Relaxed point defects in Zr2Ni (I4/mcm)

Each is one defect in a periodic cell, named by the atoms that it adds and removes. Nearby atoms may have rearranged, and its site needn't be the most stable one. Unless it was free, the lattice is the bulk crystal's, which may come from another functional.

One interstitial H atom (HNi4Zr8), relaxed in r2SCAN with the lattice free:
13
Lattice="-0.0138 -0.0139 5.268 0.0651 -6.4966 0.0179 6.4966 -0.0638 -0.018" pbc="T T T"
Zr 2.162 -5.413 0.043
Zr 5.46 -4.321 0.005
Zr 4.304 -1.123 0.025
Zr 1.065 -2.156 0.052
H 4.084 -5.697 0.624
Ni 6.554 -6.535 1.36
Ni 3.247 -3.228 1.36
Zr 5.421 -2.22 2.649
Zr 4.31 -5.471 2.661
Zr 1.065 -4.296 2.667
Zr 2.149 -1.071 2.678
Ni 6.524 -6.541 3.978
Ni 3.24 -3.257 3.978
